Relaxed structures from a DFT study of Ru(CH2CHCHCH2)(PhEt) adsorbed on Ru(0001) precovered with 1.3 PhEt per nm²

They can include metastable forms and reference structures, such as a clean host or a free molecule. Learned potentials proposed many of the starting structures, and made any amorphous part.

A slab (C28H36Ru101), relaxed in rev-vdW-DF2 with the first 50 atoms held:
165
Lattice="13.5531 0 0 -6.7765 11.7373 0 0 0 25" pbc="T T F"
Ru 0 1.565 6
Ru 2.711 1.565 6
Ru 5.421 1.565 6
Ru 8.132 1.565 6
Ru 10.842 1.565 6
Ru -1.355 3.912 6
Ru 1.355 3.912 6
Ru 4.066 3.912 6
Ru 6.777 3.912 6
Ru 9.487 3.912 6
Ru -2.711 6.26 6
Ru 0 6.26 6
Ru 2.711 6.26 6
Ru 5.421 6.26 6
Ru 8.132 6.26 6
Ru -4.066 8.607 6
Ru -1.355 8.607 6
Ru 1.355 8.607 6
Ru 4.066 8.607 6
Ru 6.776 8.607 6
Ru -5.421 10.955 6
Ru -2.711 10.955 6
Ru 0 10.955 6
Ru 2.711 10.955 6
Ru 5.421 10.955 6
Ru 1.355 0.782 8.138
Ru 4.066 0.782 8.138
Ru 6.777 0.782 8.138
Ru 9.487 0.782 8.138
Ru 12.198 0.782 8.138
Ru 0 3.13 8.138
Ru 2.711 3.13 8.138
Ru 5.421 3.13 8.138
Ru 8.132 3.13 8.138
Ru 10.843 3.13 8.138
Ru -1.355 5.477 8.138
Ru 1.355 5.477 8.138
Ru 4.066 5.477 8.138
Ru 6.777 5.477 8.138
Ru 9.487 5.477 8.138
Ru -2.711 7.825 8.138
Ru 0 7.825 8.138
Ru 2.711 7.825 8.138
Ru 5.421 7.825 8.138
Ru 8.132 7.825 8.138
Ru -4.066 10.172 8.138
Ru -1.355 10.172 8.138
Ru 1.355 10.172 8.138
Ru 4.066 10.172 8.138
Ru 6.777 10.172 8.138
Ru 0.002 6.261 10.246
Ru 8.131 6.252 10.249
Ru 10.85 1.549 10.251
Ru 0.011 1.58 10.289
Ru 2.721 1.566 10.262
Ru 5.43 1.573 10.258
Ru 8.134 1.562 10.275
Ru -1.358 3.919 10.278
Ru 1.355 3.908 10.29
Ru 4.064 3.909 10.277
Ru 6.775 3.911 10.28
Ru 9.494 3.91 10.282
Ru -2.724 6.263 10.269
Ru 2.725 6.26 10.286
Ru 5.414 6.255 10.271
Ru -4.059 8.609 10.262
Ru -1.358 8.6 10.273
Ru 1.366 8.611 10.28
Ru 4.064 8.616 10.26
Ru 6.772 8.609 10.276
Ru -5.41 10.964 10.287
Ru -2.706 10.952 10.276
Ru 0.005 10.959 10.278
Ru 2.718 10.951 10.266
Ru 5.427 10.956 10.269
Ru 1.336 0.79 12.326
Ru 6.814 0.755 12.318
Ru 9.486 0.814 12.312
Ru 12.213 0.804 12.32
Ru 8.148 3.108 12.317
Ru 10.809 3.059 12.347
Ru -1.338 5.519 12.343
Ru 1.317 5.475 12.319
Ru 4.074 5.457 12.324
Ru 6.785 5.484 12.318
Ru -0.014 7.799 12.312
Ru 8.146 7.847 12.348
Ru -4.062 10.18 12.32
Ru -1.322 10.16 12.306
Ru 6.81 10.207 12.312
Ru 4.102 0.726 12.43
Ru -0.037 3.145 12.374
Ru 2.672 3.149 12.44
Ru 9.48 5.423 12.42
Ru 2.67 7.808 12.402
Ru 5.419 7.84 12.366
Ru 1.334 10.181 12.352
Ru 4.101 10.219 12.431
Ru 5.485 3.156 12.457
Ru -2.66 7.839 12.476
C 8.386 6.472 14.296
C 8.612 7.898 14.429
C 2.436 9.244 14.425
C 3.51 1.016 14.521
C 4.935 1.127 14.505
C 2.696 2.226 14.498
C 3.316 3.519 14.519
C 4.778 3.613 14.522
Ru -1.802 4.26 14.453
H 7.372 6.099 14.541
C 3.974 7.314 14.487
C 5.127 8.187 14.501
C -3.548 8.349 14.462
C 5.595 2.433 14.559
C 9.464 5.54 14.635
C 2.635 7.822 14.555
C 4.899 9.635 14.579
C 3.566 10.143 14.56
C -2.448 7.441 14.695
H -0.301 7.732 14.65
H -3.406 9.406 14.731
H 1.444 9.645 14.688
H 6.959 10.328 14.727
H 4.128 6.272 14.783
H -1.226 10.052 14.832
H 3.055 0.116 14.945
H 5.516 0.289 14.896
H 1.687 2.131 14.891
H 1.838 7.186 14.947
H 7.552 1.651 14.982
H 7.443 3.416 15.038
H 2.761 4.353 14.959
H 5.222 4.518 14.952
H 6.014 7.801 15.011
H 7.882 8.498 14.976
H 3.375 11.148 14.951
H 9.094 4.638 15.128
C -2.81 6.062 15.127
H 5.739 11.549 15.052
H 11.549 1.655 15.247
C 5.973 10.485 15.221
H 9.79 2.168 15.264
C 6.909 2.488 15.313
C -1.157 7.946 15.335
H -0.087 2.424 15.44
C 10.828 2.447 15.456
C -0.156 3.504 15.608
H 0.798 4.03 15.58
C -1.129 9.412 15.732
H -2.686 5.982 16.221
H -0.955 7.315 16.222
H -0.175 9.672 16.217
C 11.098 3.442 16.426
H -1.943 9.666 16.429
C -1.149 3.995 16.512
C 6.109 10.214 16.726
C 6.707 2.426 16.833
H 6.393 9.171 16.93
H 10.282 3.929 16.967
H 6.186 1.501 17.123
H -0.971 4.87 17.141
H 6.105 3.276 17.188
H 5.155 10.411 17.24
H 6.876 10.868 17.168
H 7.675 2.447 17.358

A slab (C28H36Ru101), relaxed in rev-vdW-DF2 with the first 50 atoms held:
165
Lattice="13.5531 0 0 -6.7765 11.7373 0 0 0 25" pbc="T T F"
Ru 0 1.565 6
Ru 2.711 1.565 6
Ru 5.421 1.565 6
Ru 8.132 1.565 6
Ru 10.842 1.565 6
Ru -1.355 3.912 6
Ru 1.355 3.912 6
Ru 4.066 3.912 6
Ru 6.777 3.912 6
Ru 9.487 3.912 6
Ru -2.711 6.26 6
Ru 0 6.26 6
Ru 2.711 6.26 6
Ru 5.421 6.26 6
Ru 8.132 6.26 6
Ru -4.066 8.607 6
Ru -1.355 8.607 6
Ru 1.355 8.607 6
Ru 4.066 8.607 6
Ru 6.776 8.607 6
Ru -5.421 10.955 6
Ru -2.711 10.955 6
Ru 0 10.955 6
Ru 2.711 10.955 6
Ru 5.421 10.955 6
Ru 1.355 0.782 8.138
Ru 4.066 0.782 8.138
Ru 6.777 0.782 8.138
Ru 9.487 0.782 8.138
Ru 12.198 0.782 8.138
Ru 0 3.13 8.138
Ru 2.711 3.13 8.138
Ru 5.421 3.13 8.138
Ru 8.132 3.13 8.138
Ru 10.843 3.13 8.138
Ru -1.355 5.477 8.138
Ru 1.355 5.477 8.138
Ru 4.066 5.477 8.138
Ru 6.777 5.477 8.138
Ru 9.487 5.477 8.138
Ru -2.711 7.825 8.138
Ru 0 7.825 8.138
Ru 2.711 7.825 8.138
Ru 5.421 7.825 8.138
Ru 8.132 7.825 8.138
Ru -4.066 10.172 8.138
Ru -1.355 10.172 8.138
Ru 1.355 10.172 8.138
Ru 4.066 10.172 8.138
Ru 6.777 10.172 8.138
Ru 0.002 6.261 10.246
Ru 8.131 6.252 10.248
Ru 10.85 1.549 10.251
Ru 0.01 1.581 10.289
Ru 2.72 1.565 10.261
Ru 5.43 1.573 10.258
Ru 8.134 1.562 10.275
Ru -1.358 3.919 10.278
Ru 1.355 3.908 10.29
Ru 4.064 3.908 10.277
Ru 6.775 3.911 10.28
Ru 9.494 3.91 10.281
Ru -2.724 6.263 10.27
Ru 2.724 6.26 10.286
Ru 5.414 6.255 10.272
Ru -4.059 8.61 10.262
Ru -1.358 8.6 10.274
Ru 1.366 8.611 10.28
Ru 4.063 8.616 10.26
Ru 6.772 8.609 10.276
Ru -5.41 10.965 10.287
Ru -2.705 10.952 10.277
Ru 0.005 10.958 10.277
Ru 2.718 10.951 10.266
Ru 5.427 10.956 10.269
Ru 1.336 0.791 12.327
Ru 6.814 0.755 12.317
Ru 9.486 0.815 12.312
Ru 12.213 0.805 12.32
Ru 8.148 3.107 12.316
Ru 10.809 3.06 12.347
Ru -1.338 5.519 12.343
Ru 1.317 5.475 12.319
Ru 4.073 5.457 12.324
Ru 6.784 5.485 12.319
Ru -0.015 7.799 12.312
Ru 8.145 7.848 12.345
Ru -4.061 10.18 12.32
Ru -1.322 10.159 12.306
Ru 6.81 10.207 12.313
Ru 4.102 0.726 12.429
Ru -0.038 3.145 12.374
Ru 2.672 3.149 12.439
Ru 9.48 5.422 12.421
Ru 2.67 7.805 12.403
Ru 5.419 7.842 12.363
Ru 1.335 10.181 12.354
Ru 4.1 10.22 12.43
Ru 5.484 3.157 12.457
Ru -2.662 7.838 12.476
C 8.383 6.46 14.292
C 8.602 7.888 14.428
C 2.43 9.268 14.425
C 3.515 1.014 14.521
C 4.94 1.131 14.504
C 2.697 2.221 14.498
C 3.312 3.517 14.519
C 4.774 3.616 14.522
Ru -1.799 4.259 14.454
H 7.37 6.083 14.536
C 3.947 7.322 14.489
C 5.112 8.182 14.498
C -3.56 8.345 14.461
C 5.595 2.439 14.56
C 9.465 5.534 14.635
C 2.615 7.843 14.557
C 4.897 9.632 14.577
C 3.569 10.154 14.56
C -2.456 7.442 14.695
H -0.31 7.737 14.654
H -3.423 9.402 14.73
H 1.441 9.679 14.687
H 6.963 10.313 14.712
H 4.091 6.279 14.785
H -1.242 10.056 14.825
H 3.063 0.113 14.946
H 5.525 0.295 14.893
H 1.688 2.122 14.889
H 1.811 7.217 14.949
H 3.389 11.162 14.947
H 7.556 1.666 14.986
H 2.754 4.348 14.96
H 5.214 4.524 14.95
H 5.993 7.787 15.012
H 7.868 8.482 14.975
H 7.438 3.429 15.05
H 9.099 4.629 15.127
C -2.812 6.061 15.126
H 5.753 11.54 15.051
H 11.543 1.656 15.249
C 5.981 10.474 15.214
H 9.787 2.177 15.266
C 6.907 2.498 15.318
C -1.168 7.952 15.337
H -0.088 2.418 15.443
C 10.826 2.452 15.457
C -0.154 3.499 15.608
H 0.801 4.022 15.578
C -1.143 9.42 15.728
H -2.687 5.981 16.221
H -0.967 7.326 16.227
H -0.19 9.684 16.211
C 11.101 3.444 16.428
H -1.959 9.675 16.423
C -1.144 3.994 16.512
C 6.128 10.198 16.718
C 6.7 2.427 16.837
H 6.397 9.15 16.917
H 10.287 3.934 16.97
H 6.185 1.496 17.122
H -0.964 4.869 17.141
H 6.089 3.271 17.192
H 5.183 10.41 17.241
H 6.91 10.839 17.153
H 7.666 2.454 17.366

A slab (C28H36Ru101), relaxed in rev-vdW-DF2 with the first 50 atoms held:
165
Lattice="13.5531 0 0 -6.7765 11.7373 0 0 0 25" pbc="T T F"
Ru 0 1.565 6
Ru 2.711 1.565 6
Ru 5.421 1.565 6
Ru 8.132 1.565 6
Ru 10.842 1.565 6
Ru -1.355 3.912 6
Ru 1.355 3.912 6
Ru 4.066 3.912 6
Ru 6.777 3.912 6
Ru 9.487 3.912 6
Ru -2.711 6.26 6
Ru 0 6.26 6
Ru 2.711 6.26 6
Ru 5.421 6.26 6
Ru 8.132 6.26 6
Ru -4.066 8.607 6
Ru -1.355 8.607 6
Ru 1.355 8.607 6
Ru 4.066 8.607 6
Ru 6.776 8.607 6
Ru -5.421 10.955 6
Ru -2.711 10.955 6
Ru 0 10.955 6
Ru 2.711 10.955 6
Ru 5.421 10.955 6
Ru 1.355 0.782 8.138
Ru 4.066 0.782 8.138
Ru 6.777 0.782 8.138
Ru 9.487 0.782 8.138
Ru 12.198 0.782 8.138
Ru 0 3.13 8.138
Ru 2.711 3.13 8.138
Ru 5.421 3.13 8.138
Ru 8.132 3.13 8.138
Ru 10.843 3.13 8.138
Ru -1.355 5.477 8.138
Ru 1.355 5.477 8.138
Ru 4.066 5.477 8.138
Ru 6.777 5.477 8.138
Ru 9.487 5.477 8.138
Ru -2.711 7.825 8.138
Ru 0 7.825 8.138
Ru 2.711 7.825 8.138
Ru 5.421 7.825 8.138
Ru 8.132 7.825 8.138
Ru -4.066 10.172 8.138
Ru -1.355 10.172 8.138
Ru 1.355 10.172 8.138
Ru 4.066 10.172 8.138
Ru 6.777 10.172 8.138
Ru 0.004 1.567 10.257
Ru 2.701 1.569 10.279
Ru 5.433 1.559 10.28
Ru 8.131 1.556 10.28
Ru 10.843 1.569 10.28
Ru -1.361 3.91 10.265
Ru 1.365 3.915 10.262
Ru 4.083 3.908 10.271
Ru 6.77 3.928 10.281
Ru 9.49 3.91 10.268
Ru 5.431 6.249 10.285
Ru 8.109 6.248 10.266
Ru -2.71 6.259 10.273
Ru 0.008 6.263 10.278
Ru 2.723 6.256 10.286
Ru -4.059 8.61 10.257
Ru -1.345 8.614 10.273
Ru 1.349 8.605 10.268
Ru 4.065 8.601 10.264
Ru 6.779 8.594 10.263
Ru 5.427 10.944 10.272
Ru -5.424 10.962 10.256
Ru -2.709 10.959 10.259
Ru -0.004 10.95 10.286
Ru 2.706 10.951 10.255
Ru 4.046 0.818 12.314
Ru 9.479 0.783 12.306
Ru 5.418 3.127 12.335
Ru 8.13 3.125 12.327
Ru 2.752 3.156 12.317
Ru -1.34 5.505 12.318
Ru 1.366 5.507 12.317
Ru 9.481 5.469 12.33
Ru -2.711 7.833 12.328
Ru 0.017 7.789 12.322
Ru 2.744 7.801 12.333
Ru 4.075 10.127 12.302
Ru 6.752 10.145 12.306
Ru -4.077 10.207 12.298
Ru 12.171 0.725 12.379
Ru 1.342 0.78 12.394
Ru 6.78 0.777 12.438
Ru 10.88 3.1 12.385
Ru 0.036 3.184 12.405
Ru 4.051 5.46 12.38
Ru 5.42 7.894 12.362
Ru 8.145 7.863 12.36
Ru 1.378 10.134 12.427
Ru -1.399 10.172 12.444
Ru 6.81 5.417 12.582
C 9.261 7.274 14.261
C 9.165 5.827 14.412
H -3.282 7.727 14.423
C 7.617 0.262 14.538
C 6.193 0.394 14.542
C 12.95 0.431 14.503
C 0.695 1.103 14.479
C 11.722 1.158 14.511
C 0.649 2.565 14.521
C 11.692 2.619 14.452
H 8.19 3.14 14.451
Ru 5.124 6.506 14.525
C 8.122 8.132 14.518
C 0.609 9.519 14.501
C -0.84 9.659 14.542
C -0.57 3.314 14.555
C 1.449 10.677 14.551
C -1.445 10.95 14.578
H -1.338 5.334 14.69
C 7.803 5.28 14.71
H -5.214 9.187 14.721
H 6.151 11.121 14.827
H 3.54 0.336 14.93
H 10.818 0.647 14.857
H 8.221 1.09 14.916
H 5.751 1.308 14.933
H 1.551 3.077 14.874
H 2.501 5.607 14.891
H 1.013 8.57 14.859
H -1.403 8.809 14.94
H 10.85 3.097 14.976
H 0.394 5.182 15.007
H 9.998 5.358 14.96
H 2.722 7.734 14.97
H -3.465 10.32 14.989
H 2.452 10.58 14.971
H 1.49 0.629 15.068
H 3.49 4.081 15.138
C -0.574 4.687 15.189
C 3.437 5.167 15.249
C 7.903 3.863 15.267
C 7.001 7.582 15.289
H 3.982 9.021 15.346
C -2.773 11.13 15.28
H 5.79 3.363 15.384
C 3.719 7.961 15.364
C 6.961 6.177 15.533
H 8.782 3.825 15.948
C 6.693 3.328 16.015
H 6.635 8.258 16.069
H 6.867 2.296 16.346
C 4.112 5.75 16.355
C 4.244 7.159 16.422
H 6.738 5.848 16.554
C -0.862 4.646 16.695
C -2.615 11.161 16.806
H 6.497 3.916 16.922
H -1.843 4.194 16.908
H 4.834 0.239 17.116
H 4.656 5.132 17.073
H -0.855 5.661 17.12
H -0.095 4.052 17.216
H 4.889 7.591 17.191
H -2.192 10.215 17.176
H -3.587 11.318 17.298

A slab (C28H36Ru101), relaxed in rev-vdW-DF2 with the first 50 atoms held:
165
Lattice="13.5531 0 0 -6.7765 11.7373 0 0 0 25" pbc="T T F"
Ru 0 1.565 6
Ru 2.711 1.565 6
Ru 5.421 1.565 6
Ru 8.132 1.565 6
Ru 10.842 1.565 6
Ru -1.355 3.912 6
Ru 1.355 3.912 6
Ru 4.066 3.912 6
Ru 6.777 3.912 6
Ru 9.487 3.912 6
Ru -2.711 6.26 6
Ru 0 6.26 6
Ru 2.711 6.26 6
Ru 5.421 6.26 6
Ru 8.132 6.26 6
Ru -4.066 8.607 6
Ru -1.355 8.607 6
Ru 1.355 8.607 6
Ru 4.066 8.607 6
Ru 6.776 8.607 6
Ru -5.421 10.955 6
Ru -2.711 10.955 6
Ru 0 10.955 6
Ru 2.711 10.955 6
Ru 5.421 10.955 6
Ru 1.355 0.782 8.138
Ru 4.066 0.782 8.138
Ru 6.777 0.782 8.138
Ru 9.487 0.782 8.138
Ru 12.198 0.782 8.138
Ru 0 3.13 8.138
Ru 2.711 3.13 8.138
Ru 5.421 3.13 8.138
Ru 8.132 3.13 8.138
Ru 10.843 3.13 8.138
Ru -1.355 5.477 8.138
Ru 1.355 5.477 8.138
Ru 4.066 5.477 8.138
Ru 6.777 5.477 8.138
Ru 9.487 5.477 8.138
Ru -2.711 7.825 8.138
Ru 0 7.825 8.138
Ru 2.711 7.825 8.138
Ru 5.421 7.825 8.138
Ru 8.132 7.825 8.138
Ru -4.066 10.172 8.138
Ru -1.355 10.172 8.138
Ru 1.355 10.172 8.138
Ru 4.066 10.172 8.138
Ru 6.777 10.172 8.138
Ru 0.001 1.563 10.25
Ru 2.7 1.573 10.278
Ru 5.423 1.561 10.283
Ru 8.126 1.556 10.287
Ru 10.842 1.569 10.272
Ru -1.355 3.909 10.268
Ru 1.366 3.911 10.262
Ru 4.073 3.916 10.272
Ru 6.771 3.937 10.29
Ru 9.481 3.914 10.275
Ru -2.7 6.26 10.255
Ru 0.008 6.261 10.27
Ru 2.718 6.265 10.282
Ru 5.426 6.253 10.287
Ru 8.108 6.25 10.264
Ru -4.058 8.602 10.263
Ru -1.34 8.609 10.266
Ru 1.349 8.618 10.279
Ru 4.063 8.609 10.284
Ru 6.778 8.599 10.282
Ru -5.427 10.958 10.26
Ru -2.716 10.964 10.265
Ru -0.001 10.95 10.263
Ru 2.706 10.955 10.268
Ru 5.424 10.961 10.277
Ru 4.07 0.81 12.316
Ru 6.777 0.799 12.321
Ru 9.479 0.78 12.316
Ru 5.404 3.108 12.336
Ru 8.136 3.1 12.326
Ru 10.828 3.132 12.321
Ru 2.75 3.167 12.331
Ru -1.331 5.46 12.307
Ru 1.359 5.486 12.312
Ru 9.484 5.456 12.334
Ru -2.688 7.817 12.297
Ru 2.732 7.819 12.328
Ru -4.063 10.182 12.292
Ru 4.077 10.15 12.315
Ru 6.765 10.158 12.329
Ru 1.382 0.746 12.418
Ru 12.166 0.786 12.398
Ru 0.012 3.153 12.375
Ru 4.046 5.476 12.393
Ru 5.42 7.892 12.368
Ru 8.135 7.851 12.359
Ru -1.433 10.2 12.43
Ru 0.001 7.769 12.457
Ru 1.385 10.215 12.473
Ru 6.801 5.411 12.577
C 9.333 7.001 14.277
C 1.14 2.396 14.445
C 9.149 5.573 14.43
C 0.311 0.075 14.469
C 12.496 0.557 14.534
C 12.249 1.967 14.495
C -0.201 2.911 14.512
H 8.203 2.979 14.517
H -3.202 7.381 14.453
C 8.251 7.937 14.519
C -0.789 8.121 14.515
C 0.636 8.206 14.539
C -1.581 9.353 14.483
C -0.924 10.626 14.503
H 9.77 0.476 14.615
C 1.432 0.976 14.555
Ru 5.201 6.459 14.57
C 1.292 9.511 14.572
C 0.533 10.711 14.598
H 1.946 3.078 14.74
C 7.747 5.111 14.687
H 11.267 2.332 14.819
H 5.758 2.824 14.764
H -4.979 8.957 14.768
H 7.254 10.773 14.787
H 3.545 1.126 14.876
H 7.356 1.074 14.914
H -0.367 3.899 14.949
H 9.957 5.025 14.942
H -1.246 7.226 14.944
H -2.598 9.313 14.886
H -1.476 11.476 14.912
H 2.505 5.75 14.96
H 1.172 7.361 14.978
H 3.019 7.897 15.004
H 2.279 9.562 15.022
H 4.972 11.622 14.955
H -3.894 11.228 15.07
C 7.711 3.69 15.237
H 3.436 4.196 15.222
C 2.684 0.556 15.288
C 3.428 5.283 15.315
C 7.12 7.451 15.318
C 7.775 0.175 15.393
C 4.013 8.044 15.414
H 4.386 9.071 15.37
C 9.261 0.364 15.598
C 6.343 3.16 15.647
C 7.002 6.048 15.558
H 8.389 3.666 16.12
H 5.752 3.938 16.138
H 6.807 8.147 16.103
H 2.951 11.25 16.118
H 9.462 1.271 16.187
H 6.424 2.312 16.34
H 7.277 0.099 16.382
C 4.142 5.822 16.424
C 4.424 7.204 16.488
H 6.8 5.71 16.585
C 2.591 0.78 16.803
H 2.43 1.844 17.035
H 1.754 0.21 17.235
H 4.618 5.166 17.158
H 3.517 0.459 17.305
H 5.113 7.56 17.259

A slab (C28H36Ru101), relaxed in rev-vdW-DF2 with the first 50 atoms held:
165
Lattice="13.5531 0 0 -6.7765 11.7373 0 0 0 25" pbc="T T F"
Ru 0 1.565 6
Ru 2.711 1.565 6
Ru 5.421 1.565 6
Ru 8.132 1.565 6
Ru 10.842 1.565 6
Ru -1.355 3.912 6
Ru 1.355 3.912 6
Ru 4.066 3.912 6
Ru 6.777 3.912 6
Ru 9.487 3.912 6
Ru -2.711 6.26 6
Ru 0 6.26 6
Ru 2.711 6.26 6
Ru 5.421 6.26 6
Ru 8.132 6.26 6
Ru -4.066 8.607 6
Ru -1.355 8.607 6
Ru 1.355 8.607 6
Ru 4.066 8.607 6
Ru 6.776 8.607 6
Ru -5.421 10.955 6
Ru -2.711 10.955 6
Ru 0 10.955 6
Ru 2.711 10.955 6
Ru 5.421 10.955 6
Ru 1.355 0.782 8.138
Ru 4.066 0.782 8.138
Ru 6.777 0.782 8.138
Ru 9.487 0.782 8.138
Ru 12.198 0.782 8.138
Ru 0 3.13 8.138
Ru 2.711 3.13 8.138
Ru 5.421 3.13 8.138
Ru 8.132 3.13 8.138
Ru 10.843 3.13 8.138
Ru -1.355 5.477 8.138
Ru 1.355 5.477 8.138
Ru 4.066 5.477 8.138
Ru 6.777 5.477 8.138
Ru 9.487 5.477 8.138
Ru -2.711 7.825 8.138
Ru 0 7.825 8.138
Ru 2.711 7.825 8.138
Ru 5.421 7.825 8.138
Ru 8.132 7.825 8.138
Ru -4.066 10.172 8.138
Ru -1.355 10.172 8.138
Ru 1.355 10.172 8.138
Ru 4.066 10.172 8.138
Ru 6.777 10.172 8.138
Ru 5.425 1.558 10.247
Ru 0.012 1.576 10.254
Ru 2.717 1.564 10.268
Ru 8.145 1.569 10.268
Ru 10.849 1.563 10.267
Ru -1.36 3.907 10.262
Ru 1.357 3.912 10.288
Ru 4.076 3.918 10.284
Ru 6.778 3.908 10.264
Ru 9.479 3.908 10.288
Ru 5.423 6.249 10.261
Ru -2.708 6.258 10.259
Ru 0.003 6.257 10.28
Ru 2.71 6.265 10.277
Ru 8.122 6.257 10.274
Ru -4.055 8.612 10.262
Ru -1.343 8.612 10.273
Ru 1.346 8.608 10.252
Ru 4.055 8.613 10.271
Ru 6.785 8.602 10.262
Ru -0.004 10.947 10.273
Ru -5.423 10.951 10.277
Ru -2.702 10.959 10.277
Ru 2.714 10.968 10.283
Ru 5.436 10.952 10.291
Ru 1.383 0.769 12.316
Ru 4.078 0.79 12.313
Ru 6.777 0.801 12.311
Ru 9.453 0.829 12.326
Ru 2.742 3.132 12.321
Ru 4.061 5.438 12.345
Ru -1.392 5.473 12.31
Ru 1.387 5.462 12.327
Ru 9.504 5.475 12.317
Ru -2.705 7.788 12.299
Ru -4.026 10.193 12.318
Ru 4.052 10.187 12.306
Ru 12.225 0.742 12.41
Ru 5.405 3.117 12.352
Ru 8.11 3.134 12.377
Ru 10.807 3.132 12.434
Ru 0.057 3.159 12.443
Ru -0.052 7.786 12.44
Ru 2.688 7.831 12.358
Ru 5.372 7.832 12.376
Ru 8.212 7.834 12.397
Ru 6.794 10.119 12.37
Ru -1.371 10.192 12.365
Ru 1.382 10.216 12.404
Ru 6.788 5.505 12.468
C 6.852 6.446 14.43
C -0.314 9.381 14.423
C 11.717 0.995 14.513
C -0.413 1.179 14.463
C 10.848 2.169 14.507
C 0.189 2.509 14.546
C 11.411 3.486 14.528
C -0.687 3.643 14.507
Ru 6.514 3.989 14.512
C 5.585 7.203 14.48
C 1.083 7.348 14.487
C 8.073 7.282 14.528
C 2.306 8.133 14.477
C 5.552 8.625 14.481
C 6.766 9.435 14.471
C 2.157 9.587 14.505
C 0.874 10.205 14.534
C -0.222 7.939 14.59
C 8.029 8.707 14.579
H -1.267 9.851 14.724
H -4.269 10.468 14.686
H 0.221 0.364 14.82
H 4.52 1.868 14.816
H 1.183 6.298 14.797
H 4.717 6.643 14.838
H 4.647 9.117 14.836
H 9.831 2.04 14.878
H -0.278 4.57 14.915
H 8.977 6.786 14.902
H -2.3 7.491 14.89
H 2.999 10.187 14.863
H 0.766 11.226 14.909
H 11.324 0.076 14.957
H 2.18 1.82 14.978
H 10.817 4.3 14.953
H 3.142 7.708 15.037
H -3.435 8.946 15.035
H 1.987 3.575 15.075
H 6.706 10.346 15.077
C 5.483 2.173 15.233
H -1.227 6.142 15.179
C -4.38 9.48 15.195
H 6.202 1.349 15.302
C 1.492 2.617 15.317
H 6.883 5.661 15.279
C -1.322 7.226 15.336
H 8.023 2.145 15.847
C 7.9 3.22 16.006
C 5.466 3.19 16.238
H 8.836 3.753 16.194
H 4.537 3.659 16.573
C 6.723 3.709 16.657
C -4.58 9.727 16.698
C 1.268 2.5 16.831
C -1.314 7.542 16.837
H -5.498 10.299 16.898
H -1.455 8.619 17.016
H 0.789 1.542 17.087
H -3.732 10.295 17.11
H 0.616 3.308 17.199
H -4.651 8.772 17.243
H 6.75 4.58 17.317
H -0.356 7.249 17.293
H 2.223 2.555 17.375
H -2.121 7.003 17.356
